Relaxed structures from a DFT study of an O vacancy near the interface of amorphous Al2O3 on amorphous InGa3Zn2O8

They can include metastable forms and reference structures, such as a clean host or a free molecule. Learned potentials proposed many of the starting structures, and made any amorphous part.

A periodic cell (Al104Ga60In20O315Zn40), relaxed in HSE06:
539
Lattice="11 11 0 -11 11 0 0 0 25.3497" pbc="T T T"
Ga -2.65 3.917 0.213
O -3.177 9.346 0.224
O 7.861 9.362 0.217
O 0.284 9.909 0.296
Ga -2.576 14.893 0.261
O 0.285 20.906 0.266
In 2.522 3.892 0.404
In 2.468 14.871 0.443
Zn -3.764 11.208 0.58
O -5.42 7.164 0.679
O 5.62 7.188 0.711
Zn 7.517 11.303 0.695
Zn -7.385 11.685 0.661
Zn 3.586 11.664 0.669
Ga -1.442 9.108 0.937
Ga 5.513 16.211 0.944
Ga -1.418 20.086 0.912
Ga 3.445 7.319 0.978
Ga -5.445 16.24 0.951
Ga 3.433 18.31 0.968
O -2.07 5.477 1.135
O 3.694 5.454 1.103
O 3.659 16.443 1.121
O -2.07 16.52 1.111
In -0.047 6.184 1.221
O 1.509 7.689 1.167
O -5.215 14.173 1.208
O 5.785 14.174 1.196
In -0.014 17.19 1.237
O 1.511 18.721 1.169
O -2.029 2.849 1.596
Zn -0.348 13.942 1.551
O 0.344 0.997 1.732
Zn -0.086 2.88 1.651
O -7.718 10.133 1.736
O 3.274 10.107 1.745
O 0.214 12.082 1.689
O -8.011 13.3 1.672
O 2.982 13.272 1.676
Zn 1.449 9.617 1.887
Zn -9.557 9.686 1.877
O 8.974 10.54 2.135
O -2.039 10.509 2.169
O -4.805 11.313 2.215
O 6.27 11.343 2.195
O 0.738 4.48 2.325
O -1.136 7.789 2.319
O 0.771 15.436 2.28
O -1.132 18.802 2.311
Ga -4.988 13.073 2.619
Ga 6.026 13.087 2.617
O -7.08 7.813 2.735
O -5.032 5.505 2.776
Zn -2.712 6.403 2.758
O 3.921 7.802 2.751
O -5.024 16.519 2.788
Zn -2.703 17.411 2.76
Zn -2.258 14.625 2.985
O -3.774 7.986 3.08
O 7.247 7.99 3.126
Ga -0.706 11.363 3.114
Ga 10.285 11.384 3.122
Zn -2.336 3.663 3.274
Ga -5.406 7.28 3.318
Ga 5.604 7.294 3.333
Ga -7.147 9.878 3.443
Ga 3.841 9.875 3.459
In -3.718 9.992 3.467
In 7.282 10.002 3.469
Ga -8.188 13.013 3.452
Ga 2.811 13.009 3.454
O 0.386 9.83 3.572
O 0.371 20.84 3.578
O -3.591 13.422 3.752
O 0.923 17.709 3.841
O 0.938 6.731 3.891
O 7.269 13.434 3.937
O -6.346 13.542 3.868
O 4.641 13.537 3.862
Zn -6.239 15.583 3.9
Zn 4.758 15.572 3.905
Ga -0.296 19.08 3.945
Ga -0.305 8.077 3.954
Ga 1.238 15.792 4.036
Ga 1.247 4.819 4.063
O -8.123 11.356 4.142
O 2.862 11.35 4.141
O -2.281 16.135 4.185
O -1.008 1.823 4.282
O -2.324 5.232 4.299
Zn 2.795 7.128 4.302
O -0.963 12.774 4.296
Zn 2.777 18.122 4.261
O -5.59 9.719 4.388
O 5.412 9.726 4.382
O 1.745 2.953 4.566
O 1.748 13.943 4.576
O 3.076 16.2 4.641
O 3.085 5.2 4.652
O -8.068 8.901 4.992
O 2.947 8.91 5.016
O -2.423 10.668 4.967
O 8.607 10.662 4.956
O -5.89 7.195 5.139
Zn -9.408 10.334 5.106
Zn 1.589 10.332 5.118
Ga -2.702 12.53 5.142
O 5.117 7.196 5.157
Ga 8.291 12.506 5.212
O -0.98 8.033 5.63
Ga 5.466 13.449 5.565
Ga -5.605 13.459 5.598
O -5.087 15.237 5.602
O 5.896 15.254 5.62
O -0.971 19.018 5.62
O 0.496 4.699 5.803
Zn -0.282 13.878 5.828
O 0.505 15.692 5.789
Zn -0.317 2.903 5.859
Ga -6.423 8.826 5.952
Ga 4.598 8.833 5.969
O -4.398 12.17 6.013
O 6.626 12.147 6.113
In -3.14 15.903 6.082
In -3.201 4.969 6.206
Zn 4.826 5.84 6.441
Zn 4.801 16.848 6.417
O -2.26 2.844 6.5
In 2.399 3.889 6.521
O -2.266 13.838 6.463
In 2.425 14.873 6.501
Zn -0.266 6.346 6.578
Zn -0.258 17.329 6.574
In -1.885 9.592 6.707
In 9.101 9.561 6.704
O 0.583 10.296 6.708
O 4.033 13.448 6.739
O 0.58 21.298 6.695
O -7.012 13.447 6.762
O -6.487 10.433 6.96
O 4.528 10.428 6.985
O -3.91 9.202 7.234
O 7.082 9.167 7.234
Ga -4.717 10.837 7.292
Ga 6.295 10.811 7.383
O 0.957 13.479 7.444
O -1.847 16.7 7.401
O 0.94 2.48 7.45
O -1.82 5.716 7.463
O 1.305 7.068 7.488
O 1.311 18.061 7.477
O 3.59 5.094 7.724
O -4.697 6.018 7.655
O 3.609 16.091 7.727
O -4.695 16.976 7.689
O -6.786 8.045 7.767
O 4.213 8.037 7.783
Ga 0.852 8.761 7.8
Zn -9.509 11.608 7.764
Zn 1.498 11.608 7.775
Ga 0.849 19.755 7.779
O -2.109 11.28 8.082
O 8.851 11.252 8.098
Ga 4.435 12.929 8.448
O -0.894 8.863 8.486
Ga -6.572 12.924 8.464
In -2.949 13.218 8.468
In 8.038 13.212 8.494
O -0.896 19.837 8.463
Ga -7.142 9.784 8.649
O -4.878 12.169 8.636
Zn 2.858 6.689 8.704
Ga 3.859 9.776 8.663
O 6.116 12.166 8.697
Zn 2.869 17.703 8.692
In -4.826 7.841 8.768
In 6.166 7.811 8.774
O -8.963 9.516 8.908
O 2.04 9.521 8.928
O -7.856 11.727 8.881
O 3.15 11.737 8.89
Ga -5.522 15.825 8.989
Ga 5.452 15.841 8.95
O -3.877 3.993 9.056
O -3.867 14.965 9.139
Ga 0.365 2.744 9.224
Zn -2.219 5.129 9.237
Ga 0.375 13.747 9.216
Zn -2.238 16.138 9.187
O -1.353 3.221 9.545
O -1.347 14.219 9.51
O -5.543 9.701 9.631
O 5.476 9.697 9.624
O 0.254 0.877 9.704
O 0.268 11.883 9.71
O -6.519 14.303 9.659
O 4.49 14.307 9.652
Ga -1.393 10.946 9.787
Ga 9.588 10.954 9.804
O 1.615 14.961 9.841
O 1.594 3.959 9.86
Ga -1.51 7.922 9.932
Ga -1.512 18.917 9.92
O -6.142 6.305 9.963
O 4.853 6.289 9.983
O -3.23 7.331 9.973
O -3.227 18.31 9.973
O -0.937 17.234 10.32
O -0.951 6.243 10.379
Zn -9.077 11.04 10.359
Zn 1.938 11.061 10.379
Zn -4.707 11.241 10.537
O 2.092 6.911 10.644
Zn 6.288 11.245 10.564
O -2.787 12.008 10.556
O 8.214 12.024 10.575
O 2.108 17.923 10.634
Ga 3.072 3.356 10.84
Ga 3.086 14.361 10.834
O -1.206 9.488 10.999
O -1.21 20.479 10.989
In 0.713 5.405 11.209
In 0.728 16.422 11.156
O -8.024 9.802 11.344
O 2.976 9.807 11.364
O -8.554 12.749 11.513
O 2.451 12.773 11.545
In -1.84 2.606 11.691
Zn -3.157 6.319 11.745
In -1.87 13.596 11.653
Zn -3.163 17.308 11.744
Ga 4.439 6.36 11.782
Ga 4.446 17.372 11.766
Ga 2.2 8.278 11.907
Ga 2.203 19.283 11.91
O -0.033 14.549 11.983
O 3.574 15.672 12.048
O -0.018 3.553 12.076
O -2.805 4.458 12.148
O 3.566 4.66 12.057
O -5.663 12.019 12.059
O 5.332 12.019 12.079
O -2.782 15.458 12.165
O -4.918 6.915 12.419
O 6.081 6.902 12.427
Zn -7.312 11.155 12.524
Zn 3.693 11.15 12.553
O -0.694 1.066 12.821
Ga 1.083 1.537 12.803
O -0.688 12.11 12.838
Ga 1.096 12.561 12.837
Ga -1.139 20.103 12.849
Ga -1.138 9.105 12.853
O 3.501 7.467 12.989
O -2.494 7.851 12.967
O 0.635 8.331 13.004
O 3.503 18.466 12.986
O -2.494 18.845 12.96
O 0.633 19.321 12.998
O 0.662 5.652 13.31
O 0.618 16.647 13.276
Ga -4.801 12.851 13.414
Ga 6.206 12.858 13.421
O -9.011 11.063 13.52
O 1.991 11.09 13.543
Ga -4.25 8.246 13.55
Ga 6.751 8.237 13.551
O -2.959 13.109 13.62
O 8.047 13.104 13.621
O -4.995 14.661 13.69
O 6.012 14.665 13.697
Al 0.06 15.056 13.697
Al -3.16 4.095 13.839
Al 0.152 4.065 13.843
Zn 4.131 4.131 13.788
O -4.419 10.04 13.795
O 6.577 10.029 13.796
Al -3.169 15.084 13.846
Zn 4.143 15.151 13.78
O 1.377 2.8 14.046
O 1.303 13.872 14.078
Al 0.723 7.07 14.289
Al 0.715 18.051 14.276
O -1.271 10.034 14.436
O 9.728 10.023 14.437
O -1.456 4.024 14.603
Ga 9.461 11.945 14.581
Ga -1.539 11.954 14.587
O -1.444 15.031 14.61
O -3.479 5.612 14.805
Al -7.239 7.5 14.83
Al 3.762 7.505 14.832
O -3.484 16.602 14.807
O 4.223 5.71 15.027
O 4.236 16.713 15.032
O -5.2 7.62 15.104
O 5.794 7.614 15.105
O -7.598 9.301 15.096
O 3.407 9.309 15.099
O -5.462 12.361 15.127
O 5.538 12.359 15.127
Al -8.956 10.479 15.153
Al 2.047 10.486 15.171
O 2.115 6.815 15.281
O -0.648 7.293 15.338
Al -4.495 10.846 15.328
Al 6.499 10.841 15.328
O 2.111 17.783 15.259
O -0.648 18.282 15.333
O 3.33 3.435 15.524
O 3.33 14.438 15.506
Al -5.094 5.8 15.637
Al -5.103 16.794 15.637
Al -2.207 6.503 15.747
Al -2.208 17.496 15.746
Al 1.516 2.518 15.822
O -0.424 1.911 15.88
O 0.858 4.299 15.89
Al 2.56 5.137 15.865
Al -1.016 9.007 15.941
O -2.905 11.381 15.919
O 8.092 11.379 15.914
O -0.43 12.913 15.892
Al 1.481 13.526 15.852
Al 2.586 16.132 15.89
Al -1.01 19.998 15.938
O 0.711 9.666 16.045
O 0.716 20.66 16.04
O -2.694 8.229 16.102
O -8.661 11.961 16.053
O 2.329 11.978 16.052
O 0.893 15.289 16.123
O -2.693 19.222 16.099
Al -6.165 13.702 16.179
Al 4.832 13.705 16.171
Al -1.13 3.571 16.384
Al -1.117 14.574 16.403
O -5.218 9.81 16.529
O 5.779 9.803 16.53
O -5.135 15.132 16.492
O 5.869 15.132 16.489
Al 6.637 8.218 16.747
Al -6.883 9.366 16.735
Al 4.114 9.359 16.744
Al -4.365 8.223 16.751
O -1.944 5.189 16.94
O -1.946 16.186 16.94
O -2.827 2.878 16.966
O 4.104 7.647 17.014
O -6.888 7.655 17.007
O -2.832 13.878 16.96
O -4.244 6.383 17.183
O -4.246 17.38 17.18
Al -3.61 4.426 17.367
Al -3.61 15.424 17.367
Al -2.938 12.218 17.486
Al 8.058 12.216 17.479
O 2.658 5.308 17.609
O -8.038 10.205 17.642
O 2.951 10.208 17.631
O 2.717 16.324 17.629
O -6.592 12.95 17.674
O 4.403 12.952 17.666
O 1.642 2.577 17.772
Al 1.203 9.63 17.778
O 1.636 13.541 17.812
Al 1.212 20.631 17.773
Al -8.22 12.033 17.917
Al 2.773 12.036 17.921
Al 2.94 6.978 18.15
O -0.717 9.125 18.114
O -0.713 20.128 18.111
O -0.575 3.484 18.197
O 1.488 7.966 18.239
O -0.6 14.472 18.222
Al 1.262 15.358 18.231
Al 2.961 17.993 18.159
O 1.497 18.969 18.24
Al 1.28 4.346 18.337
O -4.362 11.622 18.346
O 6.634 11.621 18.338
Al 0.027 1.816 18.526
O -4.066 8.541 18.479
O 6.931 8.538 18.474
O -1.535 11.829 18.488
O 9.466 11.828 18.477
O 0.217 5.743 18.598
O -10.003 11.225 18.58
O 0.983 11.207 18.604
Al 0.028 12.817 18.562
O 0.21 16.751 18.574
Al -3.654 6.84 18.94
Al -3.657 17.837 18.938
Al -1.439 5.074 18.954
Al -0.155 7.449 18.96
Al -1.435 16.072 18.953
Al -0.155 18.448 18.953
O -3.4 4.793 19.087
O -1.909 6.875 19.085
O -3.402 15.791 19.087
O -1.913 17.877 19.083
Al -5.76 12.554 19.224
Al 5.234 12.559 19.212
Al -1.429 10.265 19.346
Al 9.559 10.262 19.339
Al -4.52 10.067 19.409
Al 6.472 10.065 19.396
O -6.184 9.372 19.644
O 4.809 9.365 19.641
O -7.496 11.936 19.672
O 3.499 11.937 19.665
O 3.557 6.799 19.773
O 3.575 17.822 19.783
O 1.961 15.272 20.03
O 1.98 4.255 20.064
O 6.054 6.447 20.097
O -4.931 6.456 20.114
O -4.941 13.919 20.144
O 6.057 13.917 20.132
O 0.575 1.911 20.242
O -2.923 10.095 20.225
O 8.065 10.092 20.218
O 0.567 12.896 20.273
Al -9.923 11.165 20.473
Al 1.085 11.152 20.488
Al -4.762 15.708 20.527
Al 6.232 15.706 20.528
Al 4.999 7.842 20.626
Al -5.993 7.851 20.637
O 2.203 9.743 20.599
O -8.815 9.754 20.586
O -5.169 11.474 20.643
O 5.81 11.469 20.627
O -1.128 4.711 20.679
O 0.28 7.504 20.68
Al -7.139 10.464 20.676
Al 3.875 10.479 20.676
O -1.129 15.719 20.677
O 0.276 18.506 20.674
Al 3.036 5.5 20.82
O -0.46 10.326 20.783
Al 3.03 16.497 20.79
O -0.467 21.341 20.771
Al 1.401 3.046 21.238
Al 1.41 14.063 21.213
O 4.46 4.602 21.397
O 4.451 15.6 21.383
Al 0.133 5.836 21.533
Al 1.821 8.152 21.535
Al -4.32 12.832 21.488
Al 6.655 12.828 21.485
Al 0.148 16.832 21.523
Al 1.818 19.158 21.523
O 6.341 8.615 21.583
O -4.657 8.65 21.592
O 1.891 6.252 21.923
O -7.315 8.246 21.874
O 3.687 8.191 21.882
Al -3.278 9.601 21.89
Al 7.705 9.583 21.88
O 1.906 17.27 21.905
O -3.725 4.874 22.031
O 8.335 13.348 21.975
O -2.652 13.358 21.983
O -3.727 15.884 22.035
Al -2.042 4.209 22.141
Al -2.041 15.228 22.137
O -8.224 13.458 22.245
O 2.769 13.455 22.236
O -9.904 11.415 22.27
O 1.108 11.389 22.281
O 0.501 3.985 22.389
O 0.527 15.014 22.374
O 4.003 10.938 22.483
O -6.994 10.956 22.481
Al -0.274 10.182 22.597
Al -0.284 21.183 22.585
O -1.807 9.067 22.726
Al -6.771 14.382 22.659
Al 4.205 14.398 22.665
O -1.811 20.06 22.708
O -1.119 6.042 22.775
O 7.197 11.103 22.847
O 5.697 13.459 22.846
O -1.11 17.035 22.773
O -3.777 11.12 22.874
O -5.273 13.453 22.861
O 0.905 8.823 23.041
Al -8.434 11.838 23.032
Al 2.57 11.839 23.04
O 0.906 19.838 23.028
Al -4.349 5.763 23.434
O -5.905 6.42 23.386
O 5.091 6.392 23.445
Al -1.67 7.481 23.546
Al -6.717 7.925 23.47
Al 4.295 7.91 23.482
Al -5.52 10.808 23.48
Al 5.466 10.806 23.512
Al -2.441 12.404 23.49
Al 8.524 12.362 23.462
Al -4.341 16.759 23.455
Al -1.667 18.477 23.538
O -1.68 3.772 23.937
O -0.955 11.491 23.875
O 10.031 11.482 23.866
O -1.673 14.769 23.922
O -3.342 7.106 24.021
Al 0.091 15.021 24.041
O -3.338 18.111 24.023
Al 0.085 3.973 24.061
O 5.467 9.144 24.13
O -5.544 9.156 24.131
O -6.892 14.449 24.421
O 4.083 14.475 24.427
O 2.966 8.032 24.639
O 2.957 19.019 24.624
O -8.825 11.575 24.691
O 2.143 11.594 24.696
O -4.322 4.582 24.82
Al 1.124 8.395 24.781
Al -5.204 13.632 24.774
Al 5.746 13.587 24.764
O -4.296 15.561 24.834
Al 1.127 19.391 24.768
O -5.722 11.836 24.923
O 5.176 11.851 24.901
O -3.353 12.941 24.942
O 7.578 12.911 24.862
O 0.967 5.153 25.005
O -0.672 7.727 24.994
Al -4.369 8.165 25.035
Al 6.656 8.189 25.047
O 0.972 16.194 24.989
O -0.658 18.721 24.978
O 0.567 2.599 25.062
O 0.544 13.643 25.063
Al 0.453 0.757 25.216
Al 0.432 11.779 25.221
